Relaxed structures: I41/amd Sn(100) on Pnma NiGe(101)

6 cells of Sn(100) on 4 of NiGe(101), with [012] along [1-1-1]; the film is strained by −0.8% and −2.8% in the plane and +1.5% along its normal. The learned potential PET-MAD placed the film on the substrate, for up to three pairs of terminations. DFT then relaxed up to 6 Å on each side of the interface, with the rest of the substrate held and the rest of the film rigid, and the same atoms of each slab alone.

The interface (Ge48Ni48Sn48), relaxed in r2SCAN+rVV10:
144
Lattice="3.4257 7.8502 0 -10.2771 7.8502 0 0 0 34.56" pbc="T T F"
Ge -0.858 1.438 6.605
Ge -7.71 9.288 6.605
Ge -4.284 9.288 6.605
Ge -0.858 9.288 6.605
Ni -4.281 3.746 6.74
Ni -0.855 3.746 6.74
Ni -7.706 11.597 6.74
Ni -4.281 11.597 6.74
Ni -9.425 7.663 6.791
Ni -5.999 7.663 6.791
Ni -2.573 7.663 6.791
Ni 0.852 7.663 6.791
Ge -7.71 6.05 7.235
Ge -4.285 6.05 7.235
Ge -0.859 6.05 7.235
Ge 2.567 6.05 7.235
Ge -2.567 3.99 8.226
Ge 0.859 3.99 8.226
Ge -5.992 11.84 8.226
Ge -2.567 11.84 8.226
Ge -9.419 8.654 8.871
Ge -5.993 8.654 8.871
Ge -2.568 8.654 8.871
Ge 0.858 8.654 8.871
Ni -0.855 2.419 9.021
Ni -5.997 6.31 9.037
Ni -2.571 6.31 9.037
Ni 0.855 6.31 9.037
Ni -7.706 10.269 9.021
Ni -4.28 10.269 9.021
Ni -0.855 10.269 9.021
Ni -5.997 14.16 9.037
Ni -7.709 8.037 10.49
Ni -4.283 8.037 10.49
Ni -0.857 8.037 10.49
Ni 2.568 8.037 10.49
Ni -2.57 4.065 10.551
Ni 0.856 4.065 10.551
Ge -4.283 5.719 10.601
Ge -0.857 5.719 10.601
Ni -5.995 11.915 10.551
Ni -2.57 11.915 10.551
Ge -7.709 13.569 10.601
Ge -4.283 13.569 10.601
Ge -0.858 2.523 11.314
Ge -7.709 10.373 11.314
Ge -4.284 10.373 11.314
Ge -0.858 10.373 11.314
Ge -9.417 8.277 12.104
Ge -6.007 8.267 12.104
Ge -2.558 8.27 12.115
Ge 0.841 8.285 12.101
Ge -5.982 5.09 12.805
Ge -2.555 5.099 12.8
Ge 0.825 5.095 12.8
Ge -6.005 12.938 12.789
Ni 0.844 2.781 12.944
Ni -7.712 6.729 12.934
Ni -4.281 6.743 12.891
Ni 2.558 6.743 12.852
Ni -6.008 10.622 12.931
Ni -2.556 10.623 12.945
Ni -2.57 2.778 12.967
Ni -0.853 6.743 12.965
Ni -4.228 4.46 14.417
Ni -9.397 8.335 14.406
Ni -6.025 8.331 14.408
Ni -2.558 8.322 14.426
Ni 0.866 8.339 14.396
Ni -7.747 12.299 14.371
Ni -4.278 12.34 14.383
Ni -0.89 4.502 14.458
Ge -7.717 9.999 14.527
Ge -4.293 9.978 14.464
Ge -0.845 2.164 14.555
Ge -0.861 9.996 14.575
Ge 2.617 6.771 15.142
Ge -4.306 6.777 15.203
Ge -7.723 6.794 15.296
Ge -0.856 6.831 15.35
Ge -6.039 12.567 16.049
Ge -5.958 4.719 16.069
Ge 0.859 4.805 16.133
Ge -2.579 4.765 16.227
Ge -9.425 9.364 16.605
Ge -6.001 9.399 16.612
Ge -2.649 9.411 16.607
Ge 0.87 9.368 16.586
Ni -4.311 11.035 16.569
Ni -0.825 3.195 16.767
Ni 1.032 7.112 16.762
Ni -7.754 11.008 16.797
Ni -5.941 7.06 16.85
Ni -2.709 7.096 16.858
Ni -0.841 10.976 16.874
Ni -6.094 14.887 16.873
Sn -6.944 13.04 18.718
Sn -5.415 4.759 18.831
Sn -7.701 6.92 18.82
Sn -0.579 0.443 18.853
Sn -4.584 8.057 18.872
Sn -2.408 3.018 19.035
Sn 0.484 3.971 18.978
Sn 0.13 6.977 19.122
Sn -4.66 11.129 19.129
Sn -2.584 5.886 19.203
Sn -1.594 9.366 19.187
Sn -7.576 9.832 19.242
Sn -7.956 6.538 21.995
Sn 0.738 7.36 22.048
Sn -5.116 7.816 22.041
Sn 0.161 0.834 22.081
Sn 0.02 3.896 22.121
Sn -4.988 4.74 22.098
Sn -2.127 6.103 22.15
Sn -4.386 11.301 22.087
Sn -7.36 13.116 22.084
Sn -2.807 2.583 22.17
Sn -2.272 9.171 22.188
Sn -7.238 10.074 22.175
Sn -0.258 0.631 25.129
Sn -2.443 2.79 25.135
Sn 0.411 4.098 25.135
Sn -5.396 4.556 25.129
Sn -2.542 5.865 25.129
Sn -7.582 6.715 25.135
Sn 0.313 7.173 25.129
Sn -4.727 8.024 25.135
Sn -1.872 9.332 25.135
Sn -7.68 9.79 25.129
Sn -4.825 11.098 25.129
Sn -7.011 13.257 25.135
Sn 0.09 0.816 28.099
Sn -2.788 2.618 28.105
Sn 0.067 3.926 28.105
Sn -5.048 4.741 28.099
Sn -2.194 6.05 28.099
Sn -7.927 6.543 28.105
Sn 0.661 7.358 28.099
Sn -5.072 7.851 28.105
Sn -2.217 9.159 28.105
Sn -7.332 9.975 28.099
Sn -4.477 11.283 28.099
Sn -7.356 13.084 28.105

The strained slab of I41/amd Sn(100) alone (Sn48), relaxed in r2SCAN+rVV10:
48
Lattice="3.4257 7.8502 0 -10.2771 7.8502 0 0 0 22.4" pbc="T T F"
Sn -0.187 0.661 6.701
Sn -2.482 2.769 6.706
Sn 0.373 4.077 6.705
Sn -5.325 4.586 6.701
Sn -2.471 5.894 6.701
Sn -7.62 6.694 6.705
Sn 0.384 7.203 6.7
Sn -4.765 8.002 6.706
Sn -1.911 9.31 6.705
Sn -7.609 9.819 6.701
Sn -4.754 11.128 6.701
Sn -7.049 13.236 6.705
Sn 0.118 0.798 9.678
Sn -2.785 2.628 9.684
Sn 0.071 3.936 9.683
Sn -5.021 4.723 9.679
Sn -2.166 6.031 9.679
Sn -7.923 6.553 9.684
Sn 0.689 7.34 9.678
Sn -5.068 7.861 9.684
Sn -2.214 9.17 9.683
Sn -7.304 9.957 9.678
Sn -4.45 11.265 9.679
Sn -7.352 13.095 9.683
Sn -0.237 0.632 12.685
Sn -2.423 2.791 12.69
Sn 0.432 4.1 12.69
Sn -5.375 4.557 12.685
Sn -2.521 5.866 12.685
Sn -7.561 6.716 12.69
Sn 0.334 7.174 12.685
Sn -4.706 8.025 12.69
Sn -1.852 9.333 12.69
Sn -7.659 9.791 12.685
Sn -4.805 11.099 12.685
Sn -6.99 13.258 12.69
Sn 0.111 0.818 15.654
Sn -2.767 2.619 15.66
Sn 0.088 3.927 15.66
Sn -5.028 4.743 15.654
Sn -2.173 6.051 15.654
Sn -7.906 6.544 15.66
Sn 0.682 7.359 15.654
Sn -5.051 7.852 15.66
Sn -2.196 9.161 15.66
Sn -7.311 9.976 15.654
Sn -4.457 11.284 15.654
Sn -7.335 13.085 15.66

The interface (Ge48Ni48Sn48), relaxed in r2SCAN+rVV10:
144
Lattice="3.4257 7.8502 0 -10.2771 7.8502 0 0 0 35.84" pbc="T T F"
Ge -2.571 4.12 6.999
Ge 0.855 4.12 6.999
Ge -5.997 11.97 6.999
Ge -2.571 11.97 6.999
Ge -9.418 8.661 7.588
Ge -5.993 8.661 7.588
Ge -2.567 8.661 7.588
Ge 0.859 8.661 7.588
Ni -0.855 2.486 7.744
Ni -7.706 10.336 7.744
Ni -4.28 10.336 7.744
Ni -0.855 10.336 7.744
Ni -5.995 6.335 7.915
Ni -2.569 6.335 7.915
Ni 0.857 6.335 7.915
Ni -5.995 14.186 7.915
Ni -7.708 8.004 9.2
Ni -4.282 8.004 9.2
Ni -0.856 8.004 9.2
Ni 2.57 8.004 9.2
Ni -2.57 3.998 9.338
Ni 0.855 3.997 9.338
Ge -4.283 5.662 9.338
Ge -0.857 5.662 9.338
Ni -5.996 11.848 9.338
Ni -2.57 11.848 9.338
Ge -7.709 13.512 9.338
Ge -4.283 13.512 9.338
Ge -0.858 2.457 10.038
Ge -7.709 10.307 10.038
Ge -4.283 10.307 10.038
Ge -0.858 10.307 10.038
Ge -9.42 8.217 10.853
Ge -5.994 8.217 10.853
Ge -2.568 8.217 10.853
Ge 0.857 8.217 10.853
Ge -5.993 5.027 11.547
Ge -2.567 5.027 11.547
Ge 0.859 5.027 11.547
Ge -5.993 12.877 11.547
Ni -7.705 6.677 11.623
Ni -4.279 6.677 11.623
Ni -0.853 6.677 11.623
Ni 2.573 6.677 11.623
Ni -2.569 2.706 11.685
Ni 0.856 2.706 11.685
Ni -5.995 10.556 11.685
Ni -2.569 10.556 11.685
Ni -7.722 12.273 13.135
Ge -0.857 2.083 13.237
Ni -4.286 4.434 13.159
Ni -0.862 4.417 13.164
Ni -9.421 8.283 13.158
Ni -5.995 8.286 13.175
Ni -2.571 8.288 13.167
Ni 0.862 8.285 13.171
Ni -4.269 12.256 13.152
Ge -4.292 9.925 13.255
Ge -7.69 9.95 13.291
Ge -0.843 9.954 13.28
Ge -7.711 6.748 13.927
Ge -0.857 6.752 13.94
Ge -4.302 6.762 13.987
Ge 2.569 6.757 13.989
Ge -5.995 4.658 14.829
Ge -2.57 4.706 14.832
Ge 0.861 4.683 14.8
Ge -6.002 12.559 14.762
Ni -0.842 3.083 15.416
Ge -9.362 9.34 15.37
Ge -2.542 9.358 15.39
Ni -4.345 10.944 15.415
Ge 0.911 9.286 15.505
Ni -7.682 11.004 15.511
Ni -0.806 10.979 15.488
Ni -6.112 6.995 15.625
Ni -2.518 7.029 15.608
Ni 0.793 6.973 15.614
Ge -6.057 9.291 15.601
Ni -5.928 14.87 15.608
Ni -0.867 8.673 16.92
Ni -4.162 8.962 17.005
Ni -0.622 1.038 17.078
Ni -5.736 4.823 17.142
Ni 1.003 4.824 17.124
Ni -7.918 8.73 17.124
Ni -6.105 12.635 17.055
Ni -2.947 4.796 17.16
Ge 2.622 6.555 17.237
Ge -4.299 6.702 17.167
Ge -7.709 6.324 17.29
Ge -0.952 6.323 17.296
Ge -0.982 3.499 17.676
Ge -4.24 11.265 17.719
Ge -0.959 10.837 17.847
Ge -7.677 10.992 17.851
Sn 0.994 8.627 18.859
Sn -9.537 9.295 19.348
Sn -4.631 8.751 19.514
Sn 0.81 4.601 19.8
Sn -3.835 5.784 19.903
Sn -7.309 7.517 19.852
Sn -3.173 12.499 20.002
Sn -1.085 6.98 20.126
Sn -6.078 11.369 20.055
Sn -6.884 14.205 20.144
Sn -2.2 3.398 20.215
Sn -1.923 9.806 20.325
Sn -6.777 7.647 22.929
Sn 0.569 1.57 22.995
Sn 1.244 5.039 23.029
Sn -4.542 5.564 23.009
Sn 1.18 8.131 23.037
Sn -3.931 8.964 22.984
Sn -6.878 10.726 23.014
Sn -1.54 3.728 23.103
Sn -1.689 6.826 23.075
Sn -0.967 10.319 23.088
Sn -3.982 12.037 23.062
Sn -6.156 14.185 23.053
Sn -2.026 3.53 26.053
Sn 0.828 4.838 26.053
Sn -4.212 5.689 26.059
Sn -1.357 6.997 26.059
Sn -7.165 7.455 26.053
Sn 1.497 8.306 26.059
Sn -4.31 8.763 26.053
Sn -9.351 9.614 26.059
Sn -1.456 10.072 26.053
Sn -6.496 10.922 26.059
Sn -3.641 12.231 26.059
Sn -6.594 13.997 26.053
Sn 0.582 1.591 29.029
Sn -1.679 3.715 29.022
Sn 1.176 5.023 29.022
Sn -4.557 5.516 29.029
Sn -1.702 6.824 29.029
Sn -6.817 7.64 29.022
Sn 1.153 8.133 29.029
Sn -3.962 8.948 29.022
Sn -1.108 10.257 29.022
Sn -6.841 10.75 29.029
Sn -3.986 12.058 29.029
Sn -6.246 14.182 29.022
